Relaxed structures from a DFT study of the reaction Si2H6(g) → Si2H5* + H* (dissociative adsorption) at the two atoms of the upper terrace's last dimer (bare Si and bare Si) on clean Si(001)-2×1 with rebonded SB steps

They can include metastable forms and reference structures, such as a clean host or a free molecule. Learned potentials proposed many of the starting structures, and made any amorphous part.

A slab (H70Si206), relaxed in r2SCAN+rVV10 with the first 128 atoms held:
276
Lattice="15.3748 0 0 0 30.7495 0 0 0 27.5" pbc="T T F"
H 1.922 0.789 6
H 5.766 0.789 6
H 9.609 0.789 6
H 13.453 0.789 6
H 1.922 3.055 6
H 5.766 3.055 6
H 9.609 3.055 6
H 13.453 3.055 6
H 1.922 4.633 6
H 5.766 4.633 6
H 9.609 4.633 6
H 13.453 4.633 6
H 1.922 6.899 6
H 5.766 6.899 6
H 9.609 6.899 6
H 13.453 6.899 6
H 1.922 8.476 6
H 5.766 8.476 6
H 9.609 8.476 6
H 13.453 8.476 6
H 1.922 10.742 6
H 5.766 10.742 6
H 9.609 10.742 6
H 13.453 10.742 6
H 1.922 12.32 6
H 5.766 12.32 6
H 9.609 12.32 6
H 13.453 12.32 6
H 1.922 14.586 6
H 5.766 14.586 6
H 9.609 14.586 6
H 13.453 14.586 6
H 1.922 16.164 6
H 5.766 16.164 6
H 9.609 16.164 6
H 13.453 16.164 6
H 1.922 18.43 6
H 5.766 18.43 6
H 9.609 18.43 6
H 13.453 18.43 6
H 1.922 20.007 6
H 5.766 20.007 6
H 9.609 20.007 6
H 13.453 20.007 6
H 1.922 22.273 6
H 5.766 22.273 6
H 9.609 22.273 6
H 13.453 22.273 6
H 1.922 23.851 6
H 5.766 23.851 6
H 9.609 23.851 6
H 13.453 23.851 6
H 1.922 26.117 6
H 5.766 26.117 6
H 9.609 26.117 6
H 13.453 26.117 6
H 1.922 27.695 6
H 5.766 27.695 6
H 9.609 27.695 6
H 13.453 27.695 6
H 1.922 29.961 6
H 5.766 29.961 6
H 9.609 29.961 6
H 13.453 29.961 6
Si 1.922 1.922 6.968
Si 5.766 1.922 6.968
Si 9.609 1.922 6.968
Si 13.453 1.922 6.968
Si 1.922 5.766 6.968
Si 5.766 5.766 6.968
Si 9.609 5.766 6.968
Si 13.453 5.766 6.968
Si 1.922 9.609 6.968
Si 5.766 9.609 6.968
Si 9.609 9.609 6.968
Si 13.453 9.609 6.968
Si 1.922 13.453 6.968
Si 5.766 13.453 6.968
Si 9.609 13.453 6.968
Si 13.453 13.453 6.968
Si 1.922 17.297 6.968
Si 5.766 17.297 6.968
Si 9.609 17.297 6.968
Si 13.453 17.297 6.968
Si 1.922 21.14 6.968
Si 5.766 21.14 6.968
Si 9.609 21.14 6.968
Si 13.453 21.14 6.968
Si 1.922 24.984 6.968
Si 5.766 24.984 6.968
Si 9.609 24.984 6.968
Si 13.453 24.984 6.968
Si 1.922 28.828 6.968
Si 5.766 28.828 6.968
Si 9.609 28.828 6.968
Si 13.453 28.828 6.968
Si 0 1.922 8.327
Si 3.844 1.922 8.327
Si 7.687 1.922 8.327
Si 11.531 1.922 8.327
Si 0 5.766 8.327
Si 3.844 5.766 8.327
Si 7.687 5.766 8.327
Si 11.531 5.766 8.327
Si 0 9.609 8.327
Si 3.844 9.609 8.327
Si 7.687 9.609 8.327
Si 11.531 9.609 8.327
Si 0 13.453 8.327
Si 3.844 13.453 8.327
Si 7.687 13.453 8.327
Si 11.531 13.453 8.327
Si 0 17.297 8.327
Si 3.844 17.297 8.327
Si 7.687 17.297 8.327
Si 11.531 17.297 8.327
Si 0 21.14 8.327
Si 3.844 21.14 8.327
Si 7.687 21.14 8.327
Si 11.531 21.14 8.327
Si 0 24.984 8.327
Si 3.844 24.984 8.327
Si 7.687 24.984 8.327
Si 11.531 24.984 8.327
Si 0 28.828 8.327
Si 3.844 28.828 8.327
Si 7.687 28.828 8.327
Si 11.531 28.828 8.327
Si -0.001 3.834 9.616
Si 7.686 3.834 9.616
Si 3.843 3.854 9.615
Si 11.531 3.853 9.614
Si 0.013 11.528 9.624
Si 3.888 11.516 9.617
Si 7.694 11.531 9.612
Si 11.581 11.517 9.612
Si 0.013 26.908 9.617
Si 3.891 26.923 9.619
Si 7.7 26.907 9.619
Si 11.577 26.923 9.619
Si 3.853 15.375 9.675
Si 7.653 15.374 9.672
Si 11.541 15.376 9.672
Si 15.34 15.373 9.671
Si 3.874 19.218 9.717
Si 7.654 19.218 9.712
Si 11.559 19.218 9.716
Si 15.341 19.218 9.709
Si 3.853 23.06 9.675
Si 7.653 23.063 9.673
Si 11.539 23.061 9.674
Si 15.341 23.063 9.671
Si 3.841 7.71 9.785
Si 7.684 7.704 9.796
Si 11.526 7.709 9.783
Si 15.371 7.706 9.799
Si 3.84 30.736 9.792
Si 7.684 30.724 9.782
Si 11.528 30.736 9.792
Si 15.373 30.724 9.782
Si 1.921 3.844 10.939
Si 5.765 3.845 10.941
Si 9.61 3.841 10.936
Si 13.45 3.844 10.94
Si 1.957 11.488 10.894
Si 9.644 11.482 10.859
Si 1.954 26.945 10.886
Si 9.641 26.947 10.888
Si 5.795 11.565 10.961
Si 13.486 11.56 10.975
Si 1.905 15.353 10.963
Si 9.595 15.354 10.962
Si 1.914 19.217 11.01
Si 9.602 19.215 11.013
Si 1.906 23.079 10.965
Si 9.594 23.079 10.965
Si 5.802 26.868 10.973
Si 13.491 26.869 10.97
Si 5.748 15.406 11.081
Si 13.436 15.404 11.078
Si 5.748 23.025 11.082
Si 13.435 23.027 11.078
Si 1.923 7.739 11.233
Si 9.609 7.739 11.229
Si 5.758 7.756 11.233
Si 13.44 7.752 11.233
Si 5.767 19.215 11.189
Si 13.454 19.216 11.182
Si 1.911 30.702 11.227
Si 5.767 30.687 11.225
Si 9.598 30.699 11.225
Si 13.456 30.685 11.223
Si 1.927 13.386 12.21
Si 9.613 13.373 12.182
Si 1.924 25.049 12.203
Si 9.614 25.05 12.204
Si 1.896 17.264 12.309
Si 9.586 17.261 12.317
Si 1.899 21.168 12.313
Si 9.589 21.168 12.313
Si 5.739 13.444 12.355
Si 13.418 13.444 12.357
Si 5.732 24.985 12.36
Si 13.42 24.986 12.355
Si 1.813 2.01 12.456
Si 5.866 2.001 12.453
Si 9.5 2.005 12.451
Si 13.557 1.998 12.451
Si 2.029 5.678 12.458
Si 5.659 5.687 12.458
Si 9.716 5.675 12.453
Si 13.343 5.685 12.457
Si 5.648 9.831 12.542
Si 9.702 9.818 12.502
Si 1.998 28.644 12.537
Si 9.686 28.646 12.54
Si 2.015 9.793 12.554
Si 13.331 9.81 12.57
Si 5.774 17.25 12.564
Si 13.46 17.25 12.553
Si 5.773 21.179 12.563
Si 13.462 21.18 12.554
Si 5.662 28.629 12.555
Si 13.349 28.628 12.553
Si 3.842 2.9 13.194
Si 11.53 2.888 13.188
Si 7.686 4.781 13.188
Si 15.371 4.786 13.187
Si 7.681 27.734 13.348
Si 15.367 27.733 13.348
Si 7.689 10.677 13.434
Si 15.368 10.691 13.353
Si 3.809 12.921 13.62
Si 11.483 12.915 13.605
Si 0.032 13.148 13.57
Si 7.737 13.165 13.564
Si 0.034 25.278 13.57
Si 7.724 25.279 13.571
Si 3.798 25.503 13.615
Si 11.49 25.507 13.614
Si 0.1 17.095 13.832
Si 3.735 17.118 13.796
Si 7.794 17.092 13.846
Si 11.432 17.114 13.796
Si 0.101 21.333 13.834
Si 3.739 21.308 13.802
Si 7.795 21.328 13.839
Si 11.433 21.309 13.795
Si 7.684 2.551 13.901
Si 15.369 2.557 13.902
Si 3.844 5.129 13.907
Si 11.528 5.118 13.904
Si 3.826 10.432 14.016
Si 11.478 10.433 14.009
Si 3.812 27.994 13.982
Si 11.501 27.999 13.988
Si 2.865 14.931 14.398
Si 10.56 14.931 14.407
Si 2.865 23.49 14.405
Si 10.57 23.491 14.406
Si 2.894 19.212 14.538
Si 10.605 19.211 14.541
H 9.68 7.637 14.638
Si 0.672 19.213 14.807
Si 8.384 19.212 14.808
Si 0.64 15.013 15.024
Si 8.345 15.013 15.036
Si 0.642 23.414 15.023
Si 8.347 23.413 15.013
H 7.626 10.053 15.07
Si 9.645 7.889 16.098
Si 8.464 9.891 16.393
H 9.231 11.149 16.508
H 11.002 8.014 16.672
H 8.884 6.795 16.756
H 7.35 9.869 17.372

A slab (H70Si206), relaxed in r2SCAN+rVV10 with the first 128 atoms held:
276
Lattice="15.3748 0 0 0 30.7495 0 0 0 27.5" pbc="T T F"
H 1.922 0.789 6
H 5.766 0.789 6
H 9.609 0.789 6
H 13.453 0.789 6
H 1.922 3.055 6
H 5.766 3.055 6
H 9.609 3.055 6
H 13.453 3.055 6
H 1.922 4.633 6
H 5.766 4.633 6
H 9.609 4.633 6
H 13.453 4.633 6
H 1.922 6.899 6
H 5.766 6.899 6
H 9.609 6.899 6
H 13.453 6.899 6
H 1.922 8.476 6
H 5.766 8.476 6
H 9.609 8.476 6
H 13.453 8.476 6
H 1.922 10.742 6
H 5.766 10.742 6
H 9.609 10.742 6
H 13.453 10.742 6
H 1.922 12.32 6
H 5.766 12.32 6
H 9.609 12.32 6
H 13.453 12.32 6
H 1.922 14.586 6
H 5.766 14.586 6
H 9.609 14.586 6
H 13.453 14.586 6
H 1.922 16.164 6
H 5.766 16.164 6
H 9.609 16.164 6
H 13.453 16.164 6
H 1.922 18.43 6
H 5.766 18.43 6
H 9.609 18.43 6
H 13.453 18.43 6
H 1.922 20.007 6
H 5.766 20.007 6
H 9.609 20.007 6
H 13.453 20.007 6
H 1.922 22.273 6
H 5.766 22.273 6
H 9.609 22.273 6
H 13.453 22.273 6
H 1.922 23.851 6
H 5.766 23.851 6
H 9.609 23.851 6
H 13.453 23.851 6
H 1.922 26.117 6
H 5.766 26.117 6
H 9.609 26.117 6
H 13.453 26.117 6
H 1.922 27.695 6
H 5.766 27.695 6
H 9.609 27.695 6
H 13.453 27.695 6
H 1.922 29.961 6
H 5.766 29.961 6
H 9.609 29.961 6
H 13.453 29.961 6
Si 1.922 1.922 6.968
Si 5.766 1.922 6.968
Si 9.609 1.922 6.968
Si 13.453 1.922 6.968
Si 1.922 5.766 6.968
Si 5.766 5.766 6.968
Si 9.609 5.766 6.968
Si 13.453 5.766 6.968
Si 1.922 9.609 6.968
Si 5.766 9.609 6.968
Si 9.609 9.609 6.968
Si 13.453 9.609 6.968
Si 1.922 13.453 6.968
Si 5.766 13.453 6.968
Si 9.609 13.453 6.968
Si 13.453 13.453 6.968
Si 1.922 17.297 6.968
Si 5.766 17.297 6.968
Si 9.609 17.297 6.968
Si 13.453 17.297 6.968
Si 1.922 21.14 6.968
Si 5.766 21.14 6.968
Si 9.609 21.14 6.968
Si 13.453 21.14 6.968
Si 1.922 24.984 6.968
Si 5.766 24.984 6.968
Si 9.609 24.984 6.968
Si 13.453 24.984 6.968
Si 1.922 28.828 6.968
Si 5.766 28.828 6.968
Si 9.609 28.828 6.968
Si 13.453 28.828 6.968
Si 0 1.922 8.327
Si 3.844 1.922 8.327
Si 7.687 1.922 8.327
Si 11.531 1.922 8.327
Si 0 5.766 8.327
Si 3.844 5.766 8.327
Si 7.687 5.766 8.327
Si 11.531 5.766 8.327
Si 0 9.609 8.327
Si 3.844 9.609 8.327
Si 7.687 9.609 8.327
Si 11.531 9.609 8.327
Si 0 13.453 8.327
Si 3.844 13.453 8.327
Si 7.687 13.453 8.327
Si 11.531 13.453 8.327
Si 0 17.297 8.327
Si 3.844 17.297 8.327
Si 7.687 17.297 8.327
Si 11.531 17.297 8.327
Si 0 21.14 8.327
Si 3.844 21.14 8.327
Si 7.687 21.14 8.327
Si 11.531 21.14 8.327
Si 0 24.984 8.327
Si 3.844 24.984 8.327
Si 7.687 24.984 8.327
Si 11.531 24.984 8.327
Si 0 28.828 8.327
Si 3.844 28.828 8.327
Si 7.687 28.828 8.327
Si 11.531 28.828 8.327
Si -0.001 3.834 9.617
Si 7.686 3.834 9.616
Si 3.842 3.854 9.615
Si 11.529 3.854 9.615
Si 0.014 11.529 9.626
Si 3.889 11.515 9.618
Si 7.693 11.531 9.609
Si 11.587 11.519 9.608
Si 0.012 26.907 9.618
Si 3.89 26.923 9.619
Si 7.7 26.908 9.617
Si 11.577 26.923 9.618
Si 3.854 15.374 9.674
Si 7.654 15.373 9.67
Si 11.542 15.376 9.674
Si 15.34 15.373 9.674
Si 3.873 19.218 9.716
Si 7.656 19.218 9.709
Si 11.56 19.218 9.717
Si 15.341 19.218 9.712
Si 3.852 23.06 9.673
Si 7.654 23.063 9.671
Si 11.54 23.06 9.675
Si 15.34 23.062 9.673
Si 3.84 7.71 9.783
Si 7.682 7.704 9.794
Si 11.527 7.709 9.781
Si 15.371 7.707 9.799
Si 3.84 30.737 9.793
Si 7.685 30.724 9.784
Si 11.527 30.737 9.793
Si 15.372 30.724 9.784
Si 9.648 11.487 10.846
Si 1.921 3.845 10.939
Si 5.763 3.844 10.939
Si 9.608 3.846 10.94
Si 13.45 3.845 10.94
Si 1.958 11.489 10.896
Si 1.953 26.945 10.887
Si 9.641 26.944 10.886
Si 5.797 11.556 10.962
Si 13.487 11.562 10.98
Si 1.907 15.352 10.966
Si 9.595 15.353 10.962
Si 1.916 19.216 11.012
Si 9.603 19.214 11.012
Si 1.907 23.079 10.965
Si 9.593 23.078 10.965
Si 5.802 26.867 10.97
Si 13.489 26.865 10.971
Si 5.75 15.399 11.078
Si 13.435 15.404 11.084
Si 5.748 23.026 11.078
Si 13.435 23.024 11.082
Si 1.923 7.74 11.232
Si 9.608 7.739 11.222
Si 5.756 7.754 11.23
Si 13.44 7.754 11.232
Si 5.769 19.214 11.183
Si 13.453 19.214 11.189
Si 1.91 30.702 11.228
Si 5.767 30.687 11.227
Si 9.598 30.702 11.229
Si 13.454 30.687 11.227
Si 1.93 13.386 12.215
Si 9.612 13.369 12.178
Si 1.928 25.049 12.203
Si 9.612 25.049 12.202
Si 1.903 17.263 12.313
Si 9.585 17.261 12.315
Si 1.903 21.168 12.314
Si 9.587 21.167 12.313
Si 5.743 13.435 12.353
Si 13.415 13.446 12.366
Si 5.734 24.985 12.356
Si 13.42 24.983 12.36
Si 1.813 2.01 12.457
Si 5.864 2.003 12.455
Si 9.501 2.011 12.458
Si 13.55 2.003 12.455
Si 2.029 5.68 12.457
Si 5.654 5.688 12.454
Si 9.714 5.684 12.456
Si 13.34 5.688 12.456
Si 5.647 9.821 12.545
Si 9.7 9.821 12.476
Si 1.999 28.644 12.539
Si 9.685 28.643 12.537
Si 2.014 9.793 12.555
Si 13.327 9.81 12.574
Si 5.777 17.247 12.553
Si 13.459 17.249 12.565
Si 5.776 21.179 12.554
Si 13.46 21.178 12.563
Si 5.66 28.625 12.553
Si 13.348 28.624 12.553
Si 3.841 2.903 13.193
Si 11.527 2.904 13.196
Si 7.683 4.792 13.184
Si 15.37 4.793 13.186
Si 7.679 27.731 13.348
Si 15.368 27.732 13.348
Si 7.693 10.659 13.424
Si 15.366 10.691 13.356
Si 3.814 12.913 13.619
Si 11.475 12.917 13.609
Si 0.034 13.149 13.576
Si 7.739 13.159 13.564
Si 0.038 25.276 13.571
Si 7.723 25.276 13.571
Si 3.803 25.505 13.613
Si 11.486 25.501 13.615
Si 0.108 17.096 13.838
Si 3.749 17.113 13.794
Si 7.789 17.09 13.838
Si 11.424 17.111 13.804
Si 0.108 21.329 13.838
Si 3.747 21.309 13.796
Si 7.79 21.334 13.834
Si 11.426 21.306 13.803
Si 7.681 2.566 13.897
Si 15.368 2.566 13.896
Si 3.843 5.133 13.908
Si 11.528 5.137 13.91
Si 3.826 10.426 14.022
Si 11.461 10.431 13.998
Si 3.813 27.997 13.988
Si 11.499 27.992 13.983
Si 2.888 14.928 14.4
Si 10.533 14.929 14.407
Si 2.881 23.489 14.406
Si 10.551 23.489 14.404
Si 2.922 19.21 14.541
Si 10.583 19.209 14.539
Si 0.701 19.212 14.805
Si 8.361 19.213 14.805
Si 0.663 15.014 15.021
Si 8.317 15.012 15.044
Si 0.658 23.412 15.017
Si 8.329 23.414 15.028
H 7.788 10.186 15.106
H 8.998 8.067 15.161
Si 8.455 9.117 16.052
H 7.241 8.618 16.745
H 10.113 11.692 16.827
H 11.243 9.604 17.45
Si 9.955 10.329 17.384
H 9.351 10.428 18.74

A slab (H70Si206), relaxed in r2SCAN+rVV10 with the first 128 atoms held:
276
Lattice="15.3748 0 0 0 30.7495 0 0 0 27.5" pbc="T T F"
H 1.922 0.789 6
H 5.766 0.789 6
H 9.609 0.789 6
H 13.453 0.789 6
H 1.922 3.055 6
H 5.766 3.055 6
H 9.609 3.055 6
H 13.453 3.055 6
H 1.922 4.633 6
H 5.766 4.633 6
H 9.609 4.633 6
H 13.453 4.633 6
H 1.922 6.899 6
H 5.766 6.899 6
H 9.609 6.899 6
H 13.453 6.899 6
H 1.922 8.476 6
H 5.766 8.476 6
H 9.609 8.476 6
H 13.453 8.476 6
H 1.922 10.742 6
H 5.766 10.742 6
H 9.609 10.742 6
H 13.453 10.742 6
H 1.922 12.32 6
H 5.766 12.32 6
H 9.609 12.32 6
H 13.453 12.32 6
H 1.922 14.586 6
H 5.766 14.586 6
H 9.609 14.586 6
H 13.453 14.586 6
H 1.922 16.164 6
H 5.766 16.164 6
H 9.609 16.164 6
H 13.453 16.164 6
H 1.922 18.43 6
H 5.766 18.43 6
H 9.609 18.43 6
H 13.453 18.43 6
H 1.922 20.007 6
H 5.766 20.007 6
H 9.609 20.007 6
H 13.453 20.007 6
H 1.922 22.273 6
H 5.766 22.273 6
H 9.609 22.273 6
H 13.453 22.273 6
H 1.922 23.851 6
H 5.766 23.851 6
H 9.609 23.851 6
H 13.453 23.851 6
H 1.922 26.117 6
H 5.766 26.117 6
H 9.609 26.117 6
H 13.453 26.117 6
H 1.922 27.695 6
H 5.766 27.695 6
H 9.609 27.695 6
H 13.453 27.695 6
H 1.922 29.961 6
H 5.766 29.961 6
H 9.609 29.961 6
H 13.453 29.961 6
Si 1.922 1.922 6.968
Si 5.766 1.922 6.968
Si 9.609 1.922 6.968
Si 13.453 1.922 6.968
Si 1.922 5.766 6.968
Si 5.766 5.766 6.968
Si 9.609 5.766 6.968
Si 13.453 5.766 6.968
Si 1.922 9.609 6.968
Si 5.766 9.609 6.968
Si 9.609 9.609 6.968
Si 13.453 9.609 6.968
Si 1.922 13.453 6.968
Si 5.766 13.453 6.968
Si 9.609 13.453 6.968
Si 13.453 13.453 6.968
Si 1.922 17.297 6.968
Si 5.766 17.297 6.968
Si 9.609 17.297 6.968
Si 13.453 17.297 6.968
Si 1.922 21.14 6.968
Si 5.766 21.14 6.968
Si 9.609 21.14 6.968
Si 13.453 21.14 6.968
Si 1.922 24.984 6.968
Si 5.766 24.984 6.968
Si 9.609 24.984 6.968
Si 13.453 24.984 6.968
Si 1.922 28.828 6.968
Si 5.766 28.828 6.968
Si 9.609 28.828 6.968
Si 13.453 28.828 6.968
Si 0 1.922 8.327
Si 3.844 1.922 8.327
Si 7.687 1.922 8.327
Si 11.531 1.922 8.327
Si 0 5.766 8.327
Si 3.844 5.766 8.327
Si 7.687 5.766 8.327
Si 11.531 5.766 8.327
Si 0 9.609 8.327
Si 3.844 9.609 8.327
Si 7.687 9.609 8.327
Si 11.531 9.609 8.327
Si 0 13.453 8.327
Si 3.844 13.453 8.327
Si 7.687 13.453 8.327
Si 11.531 13.453 8.327
Si 0 17.297 8.327
Si 3.844 17.297 8.327
Si 7.687 17.297 8.327
Si 11.531 17.297 8.327
Si 0 21.14 8.327
Si 3.844 21.14 8.327
Si 7.687 21.14 8.327
Si 11.531 21.14 8.327
Si 0 24.984 8.327
Si 3.844 24.984 8.327
Si 7.687 24.984 8.327
Si 11.531 24.984 8.327
Si 0 28.828 8.327
Si 3.844 28.828 8.327
Si 7.687 28.828 8.327
Si 11.531 28.828 8.327
Si -0.001 3.834 9.616
Si 7.687 3.834 9.616
Si 3.842 3.854 9.615
Si 11.53 3.854 9.615
Si 0.009 11.528 9.624
Si 3.884 11.517 9.612
Si 7.696 11.531 9.612
Si 11.579 11.516 9.616
Si 0.012 26.908 9.618
Si 3.89 26.923 9.618
Si 7.7 26.907 9.618
Si 11.577 26.923 9.619
Si 3.854 15.375 9.674
Si 7.653 15.374 9.671
Si 11.541 15.376 9.673
Si 15.34 15.373 9.672
Si 3.874 19.218 9.717
Si 7.655 19.218 9.712
Si 11.56 19.218 9.716
Si 15.342 19.218 9.71
Si 3.852 23.06 9.674
Si 7.653 23.063 9.673
Si 11.539 23.06 9.674
Si 15.34 23.063 9.671
Si 3.842 7.71 9.784
Si 7.686 7.705 9.795
Si 11.529 7.709 9.782
Si 15.372 7.706 9.798
Si 3.84 30.736 9.793
Si 7.685 30.724 9.783
Si 11.527 30.736 9.792
Si 15.372 30.724 9.783
Si 1.921 3.844 10.939
Si 5.764 3.846 10.94
Si 9.609 3.844 10.94
Si 13.451 3.844 10.939
Si 1.954 11.485 10.89
Si 9.642 11.479 10.869
Si 5.79 11.567 10.95
Si 1.954 26.946 10.887
Si 9.641 26.945 10.887
Si 13.486 11.562 10.98
Si 1.906 15.354 10.962
Si 9.594 15.351 10.962
Si 1.915 19.217 11.011
Si 9.603 19.213 11.013
Si 1.906 23.079 10.964
Si 9.593 23.078 10.966
Si 5.802 26.866 10.971
Si 13.49 26.868 10.971
Si 5.749 15.405 11.08
Si 13.435 15.403 11.08
Si 5.747 23.025 11.082
Si 13.435 23.026 11.078
Si 1.925 7.738 11.232
Si 9.612 7.738 11.228
Si 5.759 7.759 11.23
Si 13.443 7.754 11.232
Si 5.767 19.215 11.188
Si 13.454 19.214 11.185
Si 1.911 30.701 11.228
Si 5.767 30.686 11.226
Si 9.598 30.7 11.228
Si 13.455 30.687 11.226
Si 1.922 13.384 12.203
Si 9.612 13.372 12.187
Si 1.924 25.05 12.202
Si 9.615 25.049 12.204
Si 5.74 13.441 12.35
Si 1.899 17.263 12.312
Si 9.586 17.26 12.316
Si 1.899 21.168 12.313
Si 9.589 21.166 12.315
Si 13.414 13.446 12.363
Si 5.732 24.984 12.36
Si 13.42 24.985 12.356
Si 1.814 2.01 12.456
Si 5.864 2.002 12.454
Si 9.502 2.008 12.456
Si 13.553 2.002 12.452
Si 2.029 5.679 12.458
Si 5.657 5.691 12.455
Si 9.718 5.68 12.457
Si 13.343 5.686 12.455
Si 5.656 9.839 12.53
Si 9.719 9.807 12.513
Si 1.998 28.644 12.539
Si 9.688 28.644 12.539
Si 2.017 9.792 12.551
Si 13.331 9.809 12.573
Si 13.459 17.248 12.557
Si 5.775 17.25 12.562
Si 5.772 21.179 12.562
Si 13.461 21.18 12.555
Si 5.66 28.625 12.553
Si 13.347 28.627 12.554
Si 3.841 2.902 13.194
Si 11.529 2.9 13.192
Si 7.685 4.791 13.184
Si 15.371 4.787 13.186
Si 15.368 10.691 13.349
Si 7.681 27.732 13.347
Si 15.367 27.733 13.348
Si 7.699 10.67 13.422
Si 3.803 12.924 13.605
Si 11.479 12.912 13.613
Si 0.033 13.151 13.572
Si 7.735 13.161 13.567
Si 0.034 25.278 13.57
Si 7.725 25.276 13.571
Si 3.798 25.504 13.615
Si 11.489 25.506 13.614
Si 0.103 17.095 13.835
Si 3.74 17.12 13.797
Si 7.792 17.086 13.844
Si 11.429 17.108 13.798
Si 0.102 21.334 13.834
Si 3.739 21.31 13.801
Si 7.793 21.33 13.839
Si 11.433 21.307 13.797
Si 7.682 2.564 13.894
Si 15.368 2.558 13.899
Si 3.845 5.132 13.906
Si 11.531 5.129 13.906
Si 3.829 10.441 14.007
Si 11.485 10.423 14.031
Si 3.812 27.995 13.986
Si 11.501 27.998 13.991
Si 2.874 14.934 14.401
Si 10.547 14.925 14.407
Si 2.864 23.492 14.405
Si 10.57 23.489 14.408
Si 2.896 19.215 14.539
Si 10.608 19.208 14.544
Si 0.675 19.215 14.807
Si 8.385 19.21 14.797
Si 0.652 15.014 15.023
Si 0.642 23.415 15.025
Si 8.346 23.412 15.016
H 7.894 10.097 15.077
Si 8.329 15.008 15.05
H 6.264 8.397 15.621
H 5.625 12.358 16.052
Si 7.007 9.518 16.236
H 8.077 9.009 17.129
Si 5.783 11.32 17.099
H 4.471 10.837 17.584
H 6.579 11.878 18.222
